Relaxed crystal structures

Li3AlMo2O6(AsO4)2 (P-1), relaxed in r2SCAN:
{"group": "P-1", "cell": {"a": 5.182, "b": 5.42, "c": 9.443, "alpha": 96.63, "beta": 101.77, "gamma": 106.2}, "sites": [["Li", "1a", 0, 0, 0], ["Li", "2i", 0.1856, 0.8851, 0.319], ["Al", "1h", 0.5, 0.5, 0.5], ["Mo", "2i", 0.4973, 0.3372, 0.8536], ["As", "2i", 0.1531, 0.7269, 0.677], ["O", "2i", 0.128, 0.3043, 0.4579], ["O", "2i", 0.133, 0.4779, 0.7684], ["O", "2i", 0.1596, 0.0033, 0.7911], ["O", "2i", 0.2788, 0.8337, 0.0927], ["O", "2i", 0.3241, 0.337, 0.038], ["O", "2i", 0.4349, 0.7922, 0.6068], ["O", "2i", 0.4449, 0.638, 0.3245]]}

Cs3Mo2O7Br (P63/mmc), relaxed in r2SCAN:
{"group": "P6_3/mmc", "cell": {"a": 6.428, "c": 16.622}, "sites": [["Cs", "2c", "1/3", "2/3", 0.25], ["Cs", "4f", "1/3", "2/3", 0.5419], ["Mo", "4e", 0, 0, 0.1363], ["O", "2b", 0, 0, 0.25], ["O", "12k", 0.1462, 0.2924, 0.0997], ["Br", "2d", "1/3", "2/3", 0.75]]}
